Relaxed surfaces of Au (P63/mmc)

Miller indices refer to the conventional cell with roughly a = 2.9 Å, c = 14.3 Å. A slab's termination, or an adsorbate's site, needn't be the most stable one. Unless it was free, the lattice is the bulk crystal's, which may come from another functional.

A (10-13) slab (Au30), relaxed in r2SCAN+rVV10:
30
Lattice="2.8808 0 0 1.4404 16.2196 0 0 0 24.18" pbc="T T F"
Au 2.881 9.68 7.244
Au 2.881 6.743 7.532
Au 1.44 12.176 7.461
Au 2.881 3.844 7.845
Au 2.881 14.643 7.776
Au 2.881 0.901 8.128
Au 1.44 8.439 9.375
Au 1.44 5.51 9.698
Au 2.881 11.005 9.759
Au 1.44 2.605 9.994
Au 1.44 13.495 10.062
Au 2.881 15.986 10.407
Au 2.881 7.223 11.555
Au 2.881 4.335 11.909
Au 1.44 9.757 11.905
Au 2.881 1.523 12.271
Au 2.881 12.321 12.275
Au 1.44 14.855 12.625
Au 1.44 6.092 13.773
Au 2.881 8.584 14.118
Au 1.44 3.254 14.186
Au 1.44 11.073 14.421
Au 1.44 0.349 14.481
Au 2.881 13.639 14.805
Au 2.881 4.958 16.052
Au 2.881 2.015 16.335
Au 1.44 7.435 16.404
Au 1.44 15.335 16.648
Au 2.881 9.903 16.719
Au 1.44 12.399 16.936

A (0001) slab (Au6), relaxed in r2SCAN+rVV10 with the first 2 atoms held:
6
Lattice="2.8808 0 0 -1.4404 2.4948 0 0 0 26.208" pbc="T T F"
Au 0 0 11.903
Au 1.44 0.832 14.305
Au 0 1.663 7.102
Au 1.44 0.832 9.518
Au 0 1.663 16.685
Au 0 0 19.103

A (10-10) slab (Au30), relaxed in r2SCAN+rVV10 with the first 12 atoms held:
30
Lattice="2.8808 0 0 0 14.3896 0 0 0 26.6941" pbc="T T F"
Au 1.44 8.391 11.268
Au 1.44 13.194 11.268
Au 0 3.597 12.1
Au 0 10.792 12.1
Au 1.44 1.196 12.931
Au 1.44 5.999 12.931
Au 0 8.391 13.763
Au 0 13.194 13.763
Au 1.44 3.597 14.594
Au 1.44 10.792 14.594
Au 0 1.196 15.426
Au 0 5.999 15.426
Au 0 3.597 7.308
Au 1.44 1.163 7.922
Au 1.44 6.032 7.922
Au 0 8.399 8.725
Au 0 13.186 8.725
Au 1.44 10.792 9.466
Au 1.44 3.597 9.711
Au 0 1.174 10.448
Au 0 6.021 10.448
Au 1.44 8.369 16.246
Au 1.44 13.216 16.246
Au 0 10.792 16.983
Au 0 3.597 17.228
Au 1.44 1.204 17.969
Au 1.44 5.991 17.969
Au 0 8.358 18.772
Au 0 13.227 18.772
Au 1.44 10.792 19.386

A (10-12) slab (Au48), relaxed in r2SCAN+rVV10:
48
Lattice="2.8808 0 0 0 15.2301 0 0 0 32.2891" pbc="T T F"
Au 1.44 5.448 7.361
Au 1.44 12.91 7.832
Au 0 0.118 7.871
Au 0 10.46 7.9
Au 1.44 2.571 7.95
Au 0 7.647 8.377
Au 0 4.525 9.557
Au 1.44 9.39 10.151
Au 0 11.993 10.281
Au 1.44 14.485 10.303
Au 0 1.743 10.36
Au 1.44 6.602 10.909
Au 1.44 3.773 11.887
Au 0 8.562 12.503
Au 1.44 11.081 12.576
Au 1.44 0.93 12.707
Au 0 13.622 12.653
Au 0 5.783 13.344
Au 0 2.944 14.228
Au 1.44 7.773 14.885
Au 0 10.286 14.934
Au 0 0.094 15.046
Au 1.44 12.793 14.994
Au 1.44 4.952 15.716
Au 1.44 2.105 16.573
Au 0 6.963 17.243
Au 1.44 9.494 17.296
Au 0 12.001 17.355
Au 1.44 14.514 17.404
Au 0 4.112 18.061
Au 0 1.273 18.945
Au 1.44 6.127 19.582
Au 0 8.664 19.636
Au 1.44 11.206 19.713
Au 0 13.725 19.786
Au 1.44 3.284 20.402
Au 1.44 0.455 21.38
Au 0 5.314 21.929
Au 1.44 7.802 21.986
Au 0 10.294 22.008
Au 1.44 12.897 22.138
Au 0 2.532 22.732
Au 0 14.64 23.912
Au 1.44 4.486 24.339
Au 0 6.939 24.419
Au 0 11.827 24.389
Au 1.44 9.377 24.457
Au 1.44 1.608 24.929

A (10-11) slab (Au30), relaxed in r2SCAN+rVV10 with the first 10 atoms held:
30
Lattice="2.8808 0 0 1.4404 14.6043 0 0 0 25.2828" pbc="T T F"
Au 1.44 4.916 10.798
Au 2.881 9.781 10.798
Au 1.44 2.266 12.027
Au 2.881 7.131 12.026
Au 1.44 14.362 12.436
Au 2.881 11.863 12.847
Au 2.881 4.49 13.257
Au 1.44 9.355 13.256
Au 2.881 1.84 14.485
Au 1.44 6.705 14.484
Au 1.44 3.113 7.25
Au 2.881 8.162 7.319
Au 2.881 0.663 7.476
Au 2.881 12.856 7.867
Au 2.881 5.394 8.159
Au 1.44 10.428 8.208
Au 2.881 2.722 9.644
Au 1.44 7.506 9.611
Au 1.44 0.194 9.996
Au 1.44 12.285 10.385
Au 2.881 13.94 14.897
Au 1.44 11.427 15.287
Au 2.881 8.899 15.639
Au 1.44 4.115 15.672
Au 1.44 1.193 17.074
Au 2.881 6.227 17.124
Au 1.44 13.369 17.416
Au 2.881 10.958 17.807
Au 2.881 3.459 17.964
Au 1.44 8.508 18.033

A (0001) slab (Au6), relaxed in r2SCAN+rVV10:
6
Lattice="2.8808 0 0 -1.4404 2.4948 0 0 0 26.218" pbc="T T F"
Au 1.44 0.832 7.099
Au 0 0 9.528
Au 1.44 0.832 11.915
Au 0 1.663 14.303
Au 0 0 16.69
Au 0 1.663 19.119

A (30-31) slab (Au78), relaxed in r2SCAN+rVV10 with the first 32 atoms held:
78
Lattice="2.8808 0 0 1.4404 43.2408 0 0 0 26.2582" pbc="T T F"
Au 2.881 41.807 10.985
Au 2.881 15.367 11.123
Au 1.44 32.179 11.261
Au 2.881 20.163 11.4
Au 1.44 8.137 11.538
Au 1.44 39.361 11.676
Au 1.44 12.932 11.815
Au 2.881 29.733 11.953
Au 2.881 3.304 12.091
Au 2.881 34.528 12.23
Au 1.44 22.502 12.368
Au 2.881 10.486 12.506
Au 1.44 27.298 12.645
Au 1.44 0.858 12.783
Au 2.881 17.669 12.922
Au 1.44 5.653 13.06
Au 1.44 36.868 13.198
Au 2.881 24.852 13.337
Au 1.44 41.663 13.475
Au 1.44 15.224 13.613
Au 2.881 32.035 13.752
Au 1.44 20.019 13.89
Au 2.881 7.993 14.028
Au 2.881 39.218 14.167
Au 2.881 12.788 14.305
Au 1.44 29.589 14.443
Au 1.44 3.16 14.582
Au 1.44 34.384 14.721
Au 2.881 22.358 14.859
Au 1.44 10.342 14.997
Au 2.881 27.154 15.136
Au 2.881 0.714 15.274
Au 2.881 3.678 7.297
Au 2.881 35.015 7.485
Au 1.44 1.218 7.764
Au 1.44 6.046 8.047
Au 2.881 17.969 8.121
Au 1.44 37.361 8.217
Au 1.44 42.067 8.423
Au 1.44 15.505 8.6
Au 2.881 32.277 8.759
Au 1.44 20.355 8.881
Au 2.881 8.335 9.006
Au 2.881 39.662 9.035
Au 2.881 13.101 9.277
Au 1.44 29.857 9.418
Au 1.44 3.476 9.702
Au 2.881 22.659 9.838
Au 1.44 34.643 9.814
Au 1.44 10.67 9.877
Au 2.881 27.455 10.116
Au 2.881 1.005 10.306
Au 1.44 17.812 10.521
Au 2.881 5.834 10.572
Au 1.44 25.013 10.706
Au 2.881 37.056 10.709
Au 1.44 17.514 15.554
Au 2.881 5.488 15.724
Au 1.44 24.712 15.737
Au 2.881 36.697 15.674
Au 2.881 41.539 15.955
Au 2.881 15.075 16.142
Au 2.881 19.868 16.42
Au 1.44 31.859 16.387
Au 1.44 7.83 16.565
Au 1.44 39.07 16.552
Au 1.44 12.678 16.837
Au 2.881 29.422 16.979
Au 2.881 2.91 17.056
Au 2.881 34.205 17.256
Au 2.881 10.217 17.387
Au 1.44 22.175 17.378
Au 1.44 27.023 17.663
Au 1.44 0.529 17.845
Au 2.881 24.56 18.138
Au 1.44 36.513 18.195
Au 1.44 41.365 18.489
Au 2.881 38.898 18.951

A (20-23) slab (Au54), relaxed in r2SCAN+rVV10 with the first 18 atoms held:
54
Lattice="2.8808 0 0 1.4404 29.7365 0 0 0 24.4816" pbc="T T F"
Au 2.881 17.408 10.732
Au 2.881 4.969 10.934
Au 1.44 14.874 10.932
Au 2.881 12.35 11.135
Au 1.44 22.256 11.133
Au 1.44 9.817 11.335
Au 2.881 2.226 11.939
Au 1.44 19.523 12.141
Au 2.881 29.429 12.139
Au 1.44 7.074 12.341
Au 1.44 26.905 12.342
Au 2.881 24.371 12.543
Au 1.44 16.78 13.146
Au 1.44 4.341 13.348
Au 2.881 14.246 13.347
Au 1.44 11.723 13.55
Au 2.881 21.628 13.548
Au 2.881 9.189 13.75
Au 1.44 0.988 7.248
Au 2.881 3.452 7.245
Au 1.44 20.858 7.524
Au 1.44 28.276 7.455
Au 1.44 8.516 7.764
Au 2.881 25.833 7.779
Au 1.44 5.665 8.339
Au 1.44 18.054 8.294
Au 2.881 15.586 8.451
Au 2.881 23.081 8.511
Au 1.44 13.149 8.655
Au 2.881 10.709 8.803
Au 1.44 2.887 9.603
Au 2.881 0.361 9.722
Au 2.881 20.147 9.787
Au 2.881 7.642 9.97
Au 2.881 27.593 9.966
Au 1.44 24.969 10.129
Au 1.44 1.628 14.352
Au 2.881 18.955 14.511
Au 1.44 28.741 14.515
Au 2.881 6.45 14.695
Au 2.881 26.236 14.759
Au 1.44 23.709 14.879
Au 2.881 15.888 15.679
Au 1.44 13.448 15.826
Au 2.881 3.515 15.971
Au 2.881 11.01 16.03
Au 1.44 20.932 16.142
Au 1.44 8.543 16.188
Au 2.881 0.764 16.703
Au 1.44 18.081 16.717
Au 1.44 5.738 16.958
Au 2.881 28.058 17.027
Au 2.881 23.145 17.236
Au 1.44 25.609 17.234

A (20-21) slab (Au54), relaxed in r2SCAN+rVV10 with the first 20 atoms held:
54
Lattice="2.8808 0 0 1.4404 28.8871 0 0 0 26.2329" pbc="T T F"
Au 2.881 3.153 11.045
Au 1.44 12.785 11.045
Au 1.44 0.689 11.666
Au 2.881 10.321 11.666
Au 1.44 22.336 11.873
Au 1.44 5.474 12.081
Au 2.881 17.489 12.288
Au 1.44 27.121 12.288
Au 1.44 15.024 12.909
Au 2.881 24.657 12.909
Au 2.881 7.785 13.116
Au 1.44 19.81 13.324
Au 1.44 2.938 13.531
Au 2.881 12.57 13.531
Au 2.881 0.473 14.152
Au 1.44 10.105 14.152
Au 2.881 22.12 14.359
Au 2.881 5.258 14.566
Au 1.44 17.273 14.773
Au 2.881 26.906 14.774
Au 1.44 6.11 7.348
Au 2.881 18.003 7.508
Au 1.44 15.531 7.9
Au 2.881 8.429 8.148
Au 1.44 20.35 8.325
Au 1.44 3.333 8.55
Au 2.881 13.123 8.488
Au 1.44 10.704 9.033
Au 2.881 0.895 9.133
Au 2.881 22.609 9.347
Au 2.881 5.662 9.667
Au 2.881 27.365 9.758
Au 1.44 17.73 9.904
Au 1.44 24.916 10.289
Au 2.881 15.242 10.435
Au 1.44 8.047 10.631
Au 2.881 20.063 10.842
Au 1.44 24.448 15.305
Au 2.881 14.758 15.374
Au 1.44 7.531 15.588
Au 1.44 12.338 16.018
Au 2.881 19.553 15.984
Au 2.881 2.682 16.161
Au 2.881 9.862 16.538
Au 1.44 0.233 16.682
Au 1.44 21.872 16.878
Au 1.44 4.993 17.1
Au 2.881 16.907 17.218
Au 1.44 26.706 17.299
Au 2.881 24.235 17.701
Au 1.44 14.517 17.952
Au 2.881 7.265 18.105
Au 2.881 12.1 18.546
Au 1.44 9.623 18.933

A (30-32) slab (Au78), relaxed in r2SCAN+rVV10 with the first 34 atoms held:
78
Lattice="2.8808 0 0 0 43.4562 0 0 0 26.3358" pbc="T T F"
Au 0 22.439 10.965
Au 1.44 29.681 10.965
Au 1.44 17.582 11.241
Au 0 39.31 11.241
Au 0 27.21 11.516
Au 1.44 34.453 11.516
Au 1.44 7.858 11.791
Au 0 15.1 11.791
Au 0 3.001 12.067
Au 1.44 24.729 12.067
Au 1.44 12.629 12.342
Au 0 19.872 12.342
Au 1.44 0.519 12.617
Au 0 36.733 12.617
Au 0 10.148 12.893
Au 1.44 31.876 12.893
Au 1.44 5.291 13.168
Au 0 41.504 13.168
Au 1.44 22.152 13.443
Au 0 29.395 13.443
Au 0 17.295 13.719
Au 1.44 39.023 13.719
Au 1.44 26.924 13.995
Au 0 34.166 13.995
Au 0 7.571 14.269
Au 1.44 14.814 14.269
Au 1.44 2.714 14.545
Au 0 24.442 14.545
Au 0 12.343 14.821
Au 1.44 19.585 14.821
Au 0 0.233 15.095
Au 1.44 36.446 15.095
Au 1.44 9.861 15.371
Au 0 31.59 15.371
Au 0 3.623 7.307
Au 1.44 1.136 7.62
Au 1.44 32.446 8.121
Au 0 42.161 8.145
Au 1.44 5.957 8.2
Au 0 29.968 8.444
Au 1.44 39.752 8.807
Au 0 17.866 8.868
Au 1.44 27.541 8.97
Au 0 34.781 9.009
Au 0 8.198 9.267
Au 1.44 15.374 9.268
Au 0 25.117 9.625
Au 1.44 3.315 9.692
Au 0 12.945 9.823
Au 1.44 20.196 9.831
Au 1.44 37.074 9.969
Au 0 0.826 10.14
Au 1.44 10.48 10.277
Au 0 32.154 10.508
Au 0 5.616 10.709
Au 1.44 41.844 10.714
Au 0 4.952 15.641
Au 1.44 41.225 15.635
Au 0 21.925 15.868
Au 1.44 29.106 15.952
Au 0 38.739 16.1
Au 1.44 16.853 16.316
Au 0 26.671 16.518
Au 1.44 33.848 16.497
Au 1.44 7.296 16.669
Au 0 14.423 16.81
Au 1.44 24.22 17.031
Au 0 2.25 17.175
Au 0 19.092 17.278
Au 1.44 12.011 17.365
Au 0 36.07 17.595
Au 1.44 43.281 17.645
Au 0 9.57 17.868
Au 1.44 4.496 18.116
Au 1.44 21.373 18.16
Au 0 40.865 18.172
Au 1.44 38.389 18.487
Au 0 6.789 18.977

A (31-42) slab (Au90), relaxed in r2SCAN+rVV10:
90
Lattice="10.3867 0 0 -4.7939 14.456 0 0 0 24.5514" pbc="T T F"
Au 0.106 3.59 7.498
Au 4.333 6.077 7.474
Au 1.527 1.162 7.552
Au -1.807 13.227 7.682
Au 1.619 5.962 7.939
Au 5.817 8.423 7.9
Au -0.373 10.855 7.89
Au 9.182 1.131 8.026
Au 7.766 3.556 8.061
Au 5.849 13.179 8.166
Au -3.086 10.751 8.304
Au 3.069 8.384 8.386
Au -1.089 5.929 8.487
Au 5.028 3.547 8.569
Au 6.489 1.119 8.683
Au 3.16 13.171 8.828
Au 0.361 8.326 8.928
Au 4.595 10.747 8.886
Au 2.277 3.413 9.149
Au 6.57 5.885 9.076
Au 3.753 1.034 9.247
Au 0.431 13.11 9.416
Au -2.35 8.231 9.597
Au 1.895 10.663 9.552
Au 3.635 5.701 10.086
Au 0.862 0.92 10.244
Au -0.689 3.312 10.175
Au -2.421 12.959 10.373
Au -0.899 10.516 10.534
Au 5.168 8.035 10.575
Au 0.847 5.655 10.671
Au 6.882 3.267 10.778
Au 8.442 0.825 10.878
Au 5.181 12.854 10.974
Au 6.701 10.405 11.089
Au 2.355 8.031 11.168
Au 4.067 3.127 11.318
Au 8.404 5.639 11.255
Au 5.62 0.738 11.457
Au 2.347 12.781 11.585
Au 3.898 10.367 11.676
Au -0.441 7.956 11.768
Au 5.619 5.507 12.029
Au 1.286 3.113 12.089
Au 2.83 0.675 12.218
Au -0.433 12.721 12.333
Au 7.165 7.889 12.523
Au 1.111 10.283 12.462
Au 2.838 5.44 12.783
Au 8.886 3.029 12.875
Au 0.05 0.615 12.966
Au -3.223 12.658 13.095
Au -1.67 10.269 13.233
Au 4.379 7.757 13.296
Au 0.042 5.365 13.383
Au 6.083 2.991 13.463
Au 7.602 0.542 13.577
Au 4.342 12.572 13.673
Au 5.902 10.129 13.773
Au 1.55 7.742 13.88
Au 3.296 2.88 14.017
Au 7.616 5.361 13.976
Au 4.817 0.437 14.179
Au 1.535 12.476 14.307
Au 3.085 10.084 14.376
Au -1.238 7.695 14.466
Au 0.501 2.733 14.999
Au 4.747 5.165 14.954
Au 1.966 0.286 15.135
Au -1.356 12.363 15.305
Au 0.12 9.983 15.402
Au 6.214 7.511 15.475
Au 2.036 5.071 15.624
Au 9.624 0.225 15.723
Au 8.188 2.649 15.665
Au 6.295 12.277 15.868
Au -2.631 9.849 15.982
Au 3.486 7.467 16.064
Au 5.483 2.646 16.247
Au -0.672 5.012 16.165
Au 6.935 0.218 16.386
Au 5.018 9.84 16.49
Au 3.602 12.265 16.525
Au 0.778 7.434 16.612
Au 2.77 2.541 16.662
Au 6.967 4.973 16.651
Au 4.204 0.169 16.87
Au 0.869 12.234 16.999
Au -1.936 7.319 17.077
Au 2.291 9.807 17.054

A (31-40) slab (Au90), relaxed in r2SCAN+rVV10 with the first 34 atoms held:
90
Lattice="10.3867 0 0 0 14.3896 0 0 0 25.291" pbc="T T F"
Au 2.397 8.391 10.8
Au 2.397 13.194 10.8
Au 8.389 1.196 11.031
Au 8.389 5.999 11.031
Au 3.995 3.597 11.262
Au 3.995 10.792 11.262
Au 9.987 8.391 11.492
Au 9.987 13.194 11.492
Au 5.593 1.196 11.723
Au 5.593 5.999 11.723
Au 1.198 3.597 11.954
Au 1.198 10.792 11.954
Au 7.191 8.391 12.184
Au 7.191 13.194 12.184
Au 2.796 1.196 12.415
Au 2.796 5.999 12.415
Au 8.789 3.597 12.645
Au 8.789 10.792 12.645
Au 4.394 8.391 12.876
Au 4.394 13.194 12.876
Au 0 1.196 13.107
Au 0 5.999 13.107
Au 5.992 3.597 13.337
Au 5.992 10.792 13.337
Au 1.598 8.391 13.568
Au 1.598 13.194 13.568
Au 7.59 1.196 13.799
Au 7.59 5.999 13.799
Au 3.196 3.597 14.029
Au 3.196 10.792 14.029
Au 9.188 8.391 14.26
Au 9.188 13.194 14.26
Au 4.794 1.196 14.491
Au 4.794 5.999 14.491
Au 0.069 3.597 7.385
Au 1.518 1.154 7.739
Au 1.518 6.041 7.739
Au 7.706 3.597 7.949
Au 3.016 8.404 8.121
Au 3.016 13.18 8.121
Au 9.163 1.168 8.221
Au 9.163 6.026 8.221
Au 5.009 3.597 8.556
Au 4.445 10.792 8.57
Au 0.262 8.405 8.675
Au 0.262 13.179 8.675
Au 6.461 1.173 8.866
Au 6.461 6.022 8.866
Au 2.279 3.597 9.012
Au 1.715 10.792 9.033
Au 7.969 8.382 9.363
Au 7.969 13.203 9.363
Au 3.73 1.192 9.496
Au 3.73 6.003 9.496
Au 9.453 10.792 9.772
Au 5.236 8.387 9.932
Au 5.236 13.197 9.932
Au 9.662 3.597 10.004
Au 0.844 1.21 10.41
Au 0.844 5.985 10.41
Au 6.743 10.792 10.379
Au 6.823 3.597 10.664
Au 0.368 10.792 14.627
Au 0.448 3.597 14.912
Au 6.347 8.404 14.881
Au 6.347 13.18 14.881
Au 7.915 10.792 15.287
Au 1.954 1.192 15.359
Au 1.954 6.003 15.359
Au 8.125 3.597 15.519
Au 3.461 8.387 15.795
Au 3.461 13.198 15.795
Au 9.609 1.187 15.928
Au 9.609 6.008 15.928
Au 5.476 3.597 16.258
Au 4.912 10.792 16.279
Au 0.729 8.367 16.425
Au 0.729 13.217 16.425
Au 6.929 1.21 16.616
Au 6.929 5.985 16.616
Au 2.746 3.597 16.721
Au 2.182 10.792 16.735
Au 8.414 8.363 17.07
Au 8.414 13.221 17.07
Au 4.175 1.21 17.17
Au 4.175 5.985 17.17
Au 9.872 10.792 17.342
Au 5.673 8.348 17.552
Au 5.673 13.236 17.552
Au 7.122 10.792 17.906
